Relaxed point defects in Fe5Ge (P-3m1)

Each is one defect in a periodic cell, named by the atoms that it adds and removes. Nearby atoms may have rearranged, and its site needn't be the most stable one. Unless it was free, the lattice is the bulk crystal's, which may come from another functional.

One interstitial H atom (Fe40Ge8H, net moment 102.3 μB), relaxed in r2SCAN with the lattice free:
49
Lattice="8.1404 -0.0047 -0.0113 0.014 0.009 -10.026 12.2205 7.0613 -10.0493" pbc="T T T"
Ge 12.232 7.062 -17.582
Ge 16.302 7.062 -17.591
Fe 10.19 5.886 -16.665
Fe 14.266 5.88 -16.683
Fe 12.226 4.703 -15.951
Fe 8.156 4.712 -15.939
Fe 12.185 7.013 -15.077
Fe 16.307 7.054 -15.081
Fe 10.185 5.879 -14.199
Fe 14.267 5.88 -14.212
Fe 12.226 4.7 -13.485
Fe 16.29 4.715 -13.476
Ge 6.122 3.534 -12.565
Ge 10.182 3.534 -12.565
Ge 16.302 7.052 -12.571
Ge 12.213 7.044 -12.547
Fe 4.086 2.358 -11.65
Fe 14.259 5.878 -11.663
Fe 8.151 2.351 -11.646
Fe 10.182 5.877 -11.646
Fe 2.05 1.178 -10.913
Fe 6.118 1.172 -10.917
Fe 8.151 4.706 -10.921
Fe 12.22 4.704 -10.933
Fe 6.117 3.528 -10.061
Fe 10.188 3.527 -10.061
Fe 12.22 7.055 -10.055
Fe 16.291 7.053 -10.068
Fe 4.086 2.355 -9.191
Fe 8.151 2.354 -9.187
Fe 10.184 5.878 -9.189
Fe 14.257 5.873 -9.203
Fe 2.049 1.176 -8.459
Fe 6.117 1.173 -8.456
Fe 8.151 4.705 -8.459
Fe 12.221 4.702 -8.473
Ge 6.114 3.527 -7.558
Ge 10.189 3.524 -7.56
Fe 4.088 2.354 -6.65
Fe 8.149 2.356 -6.65
Fe 2.093 1.173 -5.961
Fe 6.111 1.176 -5.908
Fe 10.186 3.54 -5.051
Fe 14.238 3.528 -5.062
H 9.163 1.234 -4.712
Fe 4.074 2.346 -4.172
Fe 8.105 2.404 -4.154
Fe 2.061 1.171 -3.386
Fe 6.11 1.171 -3.441

One interstitial B atom (BFe60Ge12, net moment 155.1 μB), relaxed in r2SCAN with the lattice free:
73
Lattice="-4.1036 -7.0572 4.9509 -8.2539 -0.0813 -5.1024 4.008 -7.0544 -5.0241" pbc="T T T"
Ge -4.248 -7.138 -7.643
Fe -6.276 -8.374 -6.778
Fe -2.172 -8.246 -6.69
Fe -4.21 -4.763 -6.715
Fe -6.508 -6.112 -6.192
Fe -4.208 -9.462 -5.998
Fe -2.135 -5.892 -5.947
Fe -6.27 -10.658 -5.156
Fe -2.168 -10.609 -5.1
Fe -4.196 -7.092 -5.112
Fe -0.088 -7.07 -5.073
B -5.211 -5.347 -5.112
Fe -6.225 -3.601 -5.113
Fe -8.331 -11.839 -4.309
Fe -4.228 -11.797 -4.268
Fe -6.261 -8.298 -4.277
Fe -8.286 -4.802 -4.278
Fe -2.145 -8.261 -4.222
Fe 1.956 -8.257 -4.208
Fe -0.067 -4.708 -4.213
Fe -6.214 -1.232 -4.227
Fe -3.914 -4.582 -4.033
Fe -6.286 -12.989 -3.556
Fe -8.307 -9.489 -3.552
Fe -4.198 -9.437 -3.531
Fe -0.094 -9.434 -3.48
Fe -6.211 -5.93 -3.51
Fe 1.96 -5.897 -3.502
Fe -8.25 -2.447 -3.535
Fe -2.074 -5.913 -3.447
Fe -4.146 -2.319 -3.447
Ge -4.225 -14.11 -2.627
Ge -6.243 -10.626 -2.648
Ge -2.144 -10.606 -2.598
Ge -8.282 -7.125 -2.626
Ge -4.147 -7.077 -2.582
Ge -0.078 -7.102 -2.564
Ge -6.174 -3.555 -2.582
Ge -2.09 -3.51 -2.559
Fe -4.194 -11.773 -1.724
Fe -0.09 -11.772 -1.666
Fe -10.327 -8.314 -1.743
Fe -6.219 -8.262 -1.722
Fe -2.114 -8.259 -1.667
Fe -8.239 -4.762 -1.718
Fe -0.094 -4.7 -1.675
Fe -4.128 -4.716 -1.621
Fe -2.074 -1.179 -1.643
Fe -2.148 -12.943 -0.993
Fe -8.264 -9.453 -0.997
Fe -4.155 -9.415 -0.981
Fe -10.297 -5.954 -1.006
Fe -6.194 -5.912 -0.965
Fe -0.073 -9.428 -0.925
Fe -2.1 -5.904 -0.91
Fe -4.124 -2.356 -0.914
Fe -0.023 -2.352 -0.901
Fe -6.167 -10.569 -0.14
Fe -2.123 -10.593 -0.096
Fe -8.256 -7.093 -0.119
Fe -4.148 -7.077 -0.076
Fe -2.08 -3.543 -0.05
Fe -0.104 -7.101 -0.032
Fe -2.116 -8.255 0.81
Fe -6.198 -8.241 0.754
Fe -4.124 -4.726 0.821
Fe -4.157 -9.411 1.495
Fe -6.181 -5.898 1.494
Fe -2.077 -5.896 1.552
Ge -2.124 -10.593 2.41
Ge -4.127 -7.064 2.426
Ge -2.046 -3.559 2.456
Fe -4.104 -7.06 4.928

One interstitial O atom (Fe60Ge12O, net moment 157.6 μB), relaxed in r2SCAN with the lattice free:
73
Lattice="-4.1156 -7.0734 4.9536 -8.27 -0.0869 -5.1064 4.0084 -7.0617 -5.0236" pbc="T T T"
Ge -4.251 -7.182 -7.674
Fe -6.29 -8.399 -6.775
Fe -2.18 -8.243 -6.682
Fe -4.178 -4.749 -6.724
Fe -6.546 -6.14 -6.166
Fe -4.218 -9.489 -6.004
Fe -2.105 -5.898 -5.952
Fe -6.286 -10.691 -5.163
Fe -2.176 -10.631 -5.092
Fe -4.182 -7.148 -5.113
Fe -0.081 -7.083 -5.064
O -5.226 -5.359 -5.115
Fe -6.269 -3.57 -5.116
Fe -8.356 -11.869 -4.306
Fe -4.24 -11.815 -4.268
Fe -6.292 -8.348 -4.275
Fe -8.347 -4.819 -4.278
Fe -2.143 -8.277 -4.219
Fe 1.958 -8.268 -4.207
Fe -0.063 -4.713 -4.213
Fe -6.234 -1.229 -4.225
Fe -3.905 -4.578 -4.064
Fe -6.305 -13.006 -3.553
Fe -8.333 -9.523 -3.545
Fe -4.202 -9.449 -3.536
Fe -0.093 -9.445 -3.478
Fe -6.273 -5.969 -3.506
Fe 1.967 -5.904 -3.483
Fe -8.272 -2.474 -3.547
Fe -4.161 -2.319 -3.454
Fe -2.075 -5.924 -3.449
Ge -6.238 -10.635 -2.655
Ge -4.241 -14.131 -2.621
Ge -2.148 -10.618 -2.599
Ge -8.329 -7.156 -2.62
Ge -4.138 -7.106 -2.554
Ge -0.068 -7.108 -2.55
Ge -6.201 -3.536 -2.555
Ge -2.113 -3.523 -2.572
Fe -4.193 -11.788 -1.725
Fe -0.101 -11.796 -1.668
Fe -10.365 -8.342 -1.739
Fe -6.234 -8.268 -1.731
Fe -2.106 -8.276 -1.663
Fe -8.262 -4.785 -1.722
Fe -0.106 -4.706 -1.674
Fe -4.148 -4.726 -1.64
Fe -2.088 -1.186 -1.645
Fe -2.159 -12.969 -0.985
Fe -8.275 -9.443 -1.001
Fe -4.158 -9.424 -0.984
Fe -10.327 -5.975 -1.007
Fe -6.211 -5.922 -0.969
Fe -0.076 -9.455 -0.921
Fe -2.118 -5.918 -0.909
Fe -4.14 -2.363 -0.916
Fe -0.039 -2.353 -0.903
Fe -6.168 -10.577 -0.152
Fe -2.131 -10.618 -0.103
Fe -8.281 -7.099 -0.113
Fe -4.166 -7.086 -0.067
Fe -2.101 -3.547 -0.058
Fe -0.129 -7.127 -0.018
Fe -2.139 -8.28 0.815
Fe -6.221 -8.249 0.752
Fe -4.138 -4.735 0.816
Fe -4.191 -9.428 1.494
Fe -6.196 -5.907 1.499
Fe -2.104 -5.916 1.556
Ge -2.159 -10.598 2.384
Ge -4.149 -7.086 2.429
Ge -2.056 -3.573 2.452
Fe -4.121 -7.073 4.923

One interstitial F atom (FFe60Ge12, net moment 158.3 μB), relaxed in r2SCAN with the lattice free:
73
Lattice="-4.1327 -7.091 4.9576 -8.2929 -0.0922 -5.1083 4.0153 -7.0721 -5.0257" pbc="T T T"
Ge -4.271 -7.174 -7.666
Fe -6.315 -8.43 -6.779
Fe -4.137 -4.725 -6.824
Fe -2.192 -8.272 -6.682
Fe -6.604 -6.184 -6.178
Fe -4.235 -9.547 -6.017
Fe -2.106 -5.905 -5.954
Fe -6.313 -10.723 -5.165
Fe -2.182 -10.652 -5.095
Fe -4.135 -7.267 -5.123
Fe -0.08 -7.092 -5.072
F -5.244 -5.372 -5.116
Fe -6.353 -3.477 -5.109
Fe -8.396 -11.903 -4.339
Fe -4.251 -11.839 -4.267
Fe -6.31 -8.374 -4.278
Fe -8.381 -4.839 -4.278
Fe -2.117 -8.305 -4.212
Fe 1.953 -8.281 -4.21
Fe -0.061 -4.719 -4.215
Fe -6.253 -1.197 -4.215
Fe -3.883 -4.56 -4.055
Fe -6.329 -13.009 -3.551
Fe -8.356 -9.564 -3.548
Fe -4.194 -9.462 -3.545
Fe -0.081 -9.474 -3.477
Fe -2.078 -5.928 -3.454
Fe 1.96 -5.92 -3.481
Fe -8.295 -2.473 -3.55
Fe -4.172 -2.315 -3.453
Fe -6.35 -6.02 -3.408
Ge -6.213 -10.624 -2.657
Ge -4.273 -14.149 -2.622
Ge -2.145 -10.635 -2.597
Ge -8.407 -7.212 -2.617
Ge -4.158 -7.101 -2.572
Ge -0.089 -7.138 -2.56
Ge -6.216 -3.571 -2.566
Ge 1.963 -3.552 -2.552
Ge -2.105 -3.514 -2.564
Fe -4.201 -11.809 -1.722
Fe -0.109 -11.826 -1.681
Fe -10.426 -8.374 -1.73
Fe -6.264 -8.271 -1.726
Fe -2.126 -8.292 -1.66
Fe -8.291 -4.827 -1.723
Fe -0.117 -4.724 -1.67
Fe -4.154 -4.733 -1.643
Fe -2.113 -1.178 -1.647
Fe -2.173 -12.991 -0.979
Fe -8.31 -9.461 -0.997
Fe -4.175 -9.44 -0.987
Fe -10.369 -5.997 -1.007
Fe -0.087 -9.483 -0.924
Fe -6.224 -5.933 -0.935
Fe -2.133 -5.933 -0.908
Fe -4.148 -2.371 -0.914
Fe -0.077 -2.348 -0.912
Fe -6.188 -10.592 -0.149
Fe -2.149 -10.636 -0.096
Fe -8.307 -7.113 -0.109
Fe -4.179 -7.107 -0.07
Fe -2.114 -3.561 -0.052
Fe -0.139 -7.152 -0.018
Fe -6.24 -8.26 0.758
Fe -2.152 -8.304 0.821
Fe -4.154 -4.752 0.812
Fe -4.201 -9.451 1.494
Fe -6.218 -5.918 1.515
Fe -2.126 -5.934 1.556
Ge -4.182 -7.108 2.431
Ge -2.054 -3.594 2.456
Fe -4.145 -7.092 4.929

One interstitial C atom (CFe60Ge12, net moment 154.4 μB), relaxed in r2SCAN with the lattice free:
73
Lattice="-4.1 -7.0549 4.954 -8.2387 -0.0734 -5.088 4.0127 -7.0507 -5.0186" pbc="T T T"
Ge -4.214 -7.138 -7.632
Fe -6.255 -8.346 -6.752
Fe -2.153 -8.236 -6.679
Fe -4.209 -4.765 -6.668
Fe -6.468 -6.085 -6.141
Fe -4.194 -9.439 -5.976
Fe -2.114 -5.891 -5.939
Fe -6.251 -10.646 -5.136
Fe -2.155 -10.602 -5.087
Fe -4.201 -7.052 -5.097
Fe -0.077 -7.067 -5.06
C -5.196 -5.338 -5.098
Fe -6.191 -3.625 -5.099
Fe -8.307 -11.826 -4.275
Fe -4.21 -11.788 -4.252
Fe -6.248 -8.295 -4.256
Fe -8.279 -4.786 -4.257
Fe -2.144 -8.249 -4.216
Fe 1.966 -8.248 -4.197
Fe -0.059 -4.706 -4.201
Fe -6.199 -1.237 -4.221
Fe -3.924 -4.592 -4.056
Fe -6.261 -12.985 -3.539
Fe -8.285 -9.472 -3.533
Fe -4.189 -9.434 -3.515
Fe -0.089 -9.421 -3.472
Fe -6.183 -5.911 -3.528
Fe 1.973 -5.888 -3.475
Fe -8.239 -2.44 -3.518
Fe -2.076 -5.907 -3.443
Fe -4.138 -2.331 -3.445
Ge -4.201 -14.111 -2.612
Ge -6.238 -10.628 -2.63
Ge -2.136 -10.599 -2.587
Ge -8.255 -7.104 -2.612
Ge -4.139 -7.09 -2.566
Ge -0.069 -7.087 -2.554
Ge -6.178 -3.539 -2.565
Ge -2.085 -3.516 -2.554
Fe -4.18 -11.769 -1.71
Fe -0.084 -11.764 -1.655
Fe -10.304 -8.297 -1.728
Fe -6.207 -8.26 -1.71
Fe -2.103 -8.253 -1.661
Fe -8.232 -4.747 -1.703
Fe -0.077 -4.696 -1.665
Fe -4.126 -4.715 -1.633
Fe -2.064 -1.183 -1.637
Fe -2.136 -12.939 -0.976
Fe -8.245 -9.436 -0.986
Fe -4.145 -9.412 -0.968
Fe -10.282 -5.944 -0.99
Fe -6.185 -5.906 -0.967
Fe -0.065 -9.42 -0.919
Fe -2.095 -5.897 -0.907
Fe -4.119 -2.355 -0.911
Fe -0.01 -2.354 -0.893
Fe -6.157 -10.567 -0.128
Fe -2.112 -10.589 -0.087
Fe -8.242 -7.086 -0.107
Fe -4.142 -7.069 -0.067
Fe -0.096 -7.091 -0.027
Fe -2.076 -3.537 -0.048
Fe -6.188 -8.239 0.765
Fe -2.108 -8.247 0.814
Fe -4.118 -4.719 0.821
Fe -4.15 -9.405 1.507
Fe -6.17 -5.894 1.501
Fe -2.074 -5.889 1.556
Ge -2.114 -10.568 2.411
Ge -4.118 -7.059 2.433
Ge -2.052 -3.547 2.457
Fe -4.098 -7.057 4.932

One interstitial N atom (Fe60Ge12N, net moment 154.9 μB), relaxed in r2SCAN with the lattice free:
73
Lattice="-4.1022 -7.0564 4.9518 -8.2434 -0.0795 -5.0946 4.0058 -7.0485 -5.0187" pbc="T T T"
Ge -4.22 -7.15 -7.648
Fe -6.264 -8.354 -6.758
Fe -2.161 -8.234 -6.682
Fe -4.207 -4.764 -6.671
Fe -6.477 -6.093 -6.144
Fe -4.201 -9.441 -5.981
Fe -2.111 -5.893 -5.944
Fe -6.259 -10.652 -5.145
Fe -2.164 -10.605 -5.088
Fe -4.206 -7.059 -5.102
Fe -0.083 -7.068 -5.06
N -5.204 -5.342 -5.104
Fe -6.202 -3.626 -5.105
Fe -8.316 -11.831 -4.28
Fe -4.221 -11.79 -4.258
Fe -6.26 -8.308 -4.262
Fe -8.296 -4.792 -4.264
Fe -2.153 -8.251 -4.22
Fe 1.96 -8.247 -4.199
Fe -0.062 -4.707 -4.204
Fe -6.206 -1.243 -4.227
Fe -3.93 -4.592 -4.063
Fe -6.271 -12.989 -3.545
Fe -8.296 -9.478 -3.537
Fe -4.197 -9.437 -3.52
Fe -0.098 -9.419 -3.473
Fe -6.201 -5.92 -3.536
Fe 1.971 -5.887 -3.474
Fe -8.246 -2.451 -3.525
Fe -2.082 -5.91 -3.445
Fe -4.144 -2.331 -3.449
Ge -4.21 -14.111 -2.615
Ge -6.246 -10.632 -2.639
Ge -2.143 -10.599 -2.59
Ge -8.263 -7.109 -2.617
Ge -4.143 -7.099 -2.561
Ge -0.068 -7.084 -2.552
Ge -6.187 -3.534 -2.56
Ge -2.096 -3.521 -2.561
Fe -4.187 -11.769 -1.717
Fe -0.093 -11.766 -1.657
Fe -10.313 -8.304 -1.735
Fe -6.214 -8.263 -1.718
Fe -2.105 -8.254 -1.664
Fe -8.239 -4.752 -1.711
Fe -0.082 -4.695 -1.667
Fe -4.135 -4.718 -1.639
Fe -2.066 -1.186 -1.64
Fe -2.144 -12.941 -0.98
Fe -8.25 -9.433 -0.994
Fe -4.149 -9.412 -0.972
Fe -10.288 -5.951 -0.997
Fe -6.193 -5.91 -0.976
Fe -0.071 -9.421 -0.92
Fe -2.102 -5.898 -0.909
Fe -4.124 -2.358 -0.913
Fe -0.011 -2.354 -0.893
Fe -6.161 -10.568 -0.136
Fe -2.117 -10.592 -0.092
Fe -8.25 -7.089 -0.11
Fe -4.149 -7.07 -0.068
Fe -2.081 -3.537 -0.052
Fe -0.105 -7.093 -0.024
Fe -6.196 -8.24 0.759
Fe -2.117 -8.249 0.811
Fe -4.122 -4.72 0.819
Fe -4.161 -9.407 1.503
Fe -6.173 -5.896 1.496
Fe -2.08 -5.893 1.556
Ge -2.123 -10.562 2.4
Ge -4.123 -7.062 2.429
Ge -2.056 -3.55 2.454
Fe -4.102 -7.057 4.927

One interstitial P atom (Fe60Ge12P, net moment 154.4 μB), relaxed in r2SCAN with the lattice free:
73
Lattice="-4.0192 -7.2535 5.1554 -8.0465 0.0715 -5.0619 4.042 -7.1499 -4.9918" pbc="T T T"
Ge -4.033 -7.152 -7.524
Fe -1.975 -8.297 -6.583
Fe -3.936 -4.748 -6.596
Fe -6.045 -8.236 -6.546
Fe -6.012 -5.904 -5.861
Fe -4.014 -9.464 -5.837
Fe -1.961 -5.923 -5.696
Fe -4.01 -7.112 -4.974
Fe 0.056 -7.148 -4.985
Fe -5.99 -3.544 -5.025
P -6.002 -12.613 -4.888
Fe -2.043 -10.683 -4.943
Fe -6.036 -10.433 -4.892
Fe -1.942 -3.527 -4.944
Fe -8.017 -4.671 -4.155
Fe -6.018 -1.182 -4.163
Fe 2.056 -8.357 -4.1
Fe -1.992 -8.306 -4.089
Fe -6.042 -8.208 -4.059
Fe 0.058 -4.779 -4.118
Fe -4 -4.734 -4.107
Fe -8.03 -11.922 -3.982
Fe -3.991 -11.872 -3.97
Fe 2.057 -6.046 -3.404
Fe -6.042 -5.875 -3.36
Fe -4.014 -2.37 -3.39
Fe -8.027 -2.334 -3.405
Fe -8.045 -9.565 -3.312
Fe -4.014 -9.492 -3.325
Fe -0.001 -9.504 -3.342
Fe -1.995 -5.934 -3.339
Fe -5.982 -13.217 -2.857
Ge -7.985 -7.2 -2.537
Ge -4.034 -7.106 -2.463
Ge -0.001 -7.142 -2.468
Ge 2.052 -3.822 -2.549
Ge -2.02 -3.575 -2.454
Ge -6.096 -3.55 -2.468
Ge -1.949 -10.767 -2.4
Ge 2.022 -10.606 -2.445
Ge -5.988 -10.676 -2.301
Fe -10.023 -8.813 -1.565
Fe 0.002 -4.78 -1.559
Fe -4.077 -4.734 -1.556
Fe -1.994 -1.198 -1.586
Fe 0.203 -12.038 -1.456
Fe -2.028 -8.364 -1.528
Fe -6.01 -8.315 -1.484
Fe -10.059 -6.638 -1.547
Fe -8.25 -4.811 -1.525
Fe -3.976 -11.98 -1.448
Fe -2.033 -5.95 -0.901
Fe -0.012 -9.541 -0.779
Fe -6.1 -5.93 -0.793
Fe -0.049 -2.45 -0.802
Fe -4.033 -2.365 -0.833
Fe -1.929 -13.197 -0.723
Fe -7.935 -9.634 -0.692
Fe -4.002 -9.57 -0.735
Fe -11.965 -7.176 0.029
Fe -8.122 -7.166 0.043
Fe -4.029 -7.141 0.043
Fe -0.027 -7.143 0.04
Fe -2.051 -3.594 0.04
Fe -1.978 -10.781 0.113
Fe -4.097 -4.72 0.909
Fe -6.03 -8.36 0.987
Fe -2.013 -8.359 0.973
Fe -2.037 -5.863 1.444
Fe -6.042 -5.967 1.699
Fe -3.989 -9.661 1.758
Ge -4.087 -7.288 2.519
Ge -7.955 -7.262 2.621

One interstitial S atom (Fe60Ge12S, net moment 154.7 μB), relaxed in r2SCAN with the lattice free:
73
Lattice="-4.115 -7.1079 4.96 -8.2962 -0.11 -5.1674 3.9655 -7.0691 -5.0263" pbc="T T T"
Ge -4.317 -7.206 -7.742
Fe -6.339 -8.489 -6.861
Fe -4.219 -4.763 -6.891
Fe -2.232 -8.262 -6.723
Fe -6.667 -6.252 -6.326
Fe -4.26 -9.551 -6.042
Fe -2.159 -5.897 -5.979
Fe -6.338 -10.74 -5.218
Fe -4.179 -7.251 -5.158
S -5.267 -5.388 -5.16
Fe -6.354 -3.526 -5.162
Fe -2.221 -10.667 -5.108
Fe -0.131 -7.092 -5.095
Fe -8.417 -11.923 -4.402
Fe -4.297 -11.861 -4.304
Fe -6.329 -8.382 -4.327
Fe -8.374 -4.879 -4.342
Fe -6.274 -1.225 -4.278
Fe -2.17 -8.318 -4.235
Fe 1.904 -8.294 -4.232
Fe -0.1 -4.715 -4.244
Fe -3.866 -4.525 -3.994
Fe -6.365 -13.051 -3.596
Fe -8.373 -9.565 -3.61
Fe -4.238 -9.496 -3.563
Fe -8.301 -2.515 -3.597
Fe -0.127 -9.493 -3.487
Fe -2.097 -5.942 -3.452
Fe 1.919 -5.918 -3.53
Fe -4.194 -2.287 -3.459
Fe -6.315 -6.014 -3.429
Ge -6.281 -10.672 -2.705
Ge -8.367 -7.213 -2.656
Ge -4.299 -14.145 -2.644
Ge -2.182 -10.658 -2.61
Ge -0.118 -7.169 -2.583
Ge -4.181 -7.141 -2.577
Ge -6.216 -3.571 -2.578
Ge -2.119 -3.497 -2.57
Fe -4.246 -11.816 -1.754
Fe -10.41 -8.389 -1.797
Fe -6.275 -8.32 -1.75
Fe -8.283 -4.833 -1.764
Fe -0.144 -11.839 -1.68
Fe -2.143 -8.311 -1.675
Fe -0.14 -4.724 -1.701
Fe -2.11 -1.174 -1.666
Fe -4.156 -4.749 -1.622
Fe -10.351 -6.023 -1.056
Fe -2.21 -13.003 -1.012
Fe -8.319 -9.502 -1.033
Fe -4.188 -9.459 -1.004
Fe -6.231 -5.962 -0.958
Fe -0.11 -9.495 -0.929
Fe -2.137 -5.952 -0.909
Fe -4.141 -2.373 -0.921
Fe -0.067 -2.349 -0.918
Fe -6.191 -10.601 -0.176
Fe -2.17 -10.65 -0.114
Fe -8.31 -7.145 -0.142
Fe -4.182 -7.124 -0.079
Fe -2.106 -3.575 -0.058
Fe -0.161 -7.173 -0.017
Fe -6.242 -8.279 0.736
Fe -2.164 -8.316 0.811
Fe -4.142 -4.771 0.819
Fe -4.209 -9.463 1.483
Fe -6.208 -5.935 1.487
Fe -2.106 -5.958 1.561
Ge -2.171 -10.633 2.384
Ge -4.17 -7.116 2.417
Ge -2.053 -3.63 2.452
Fe -4.131 -7.108 4.915
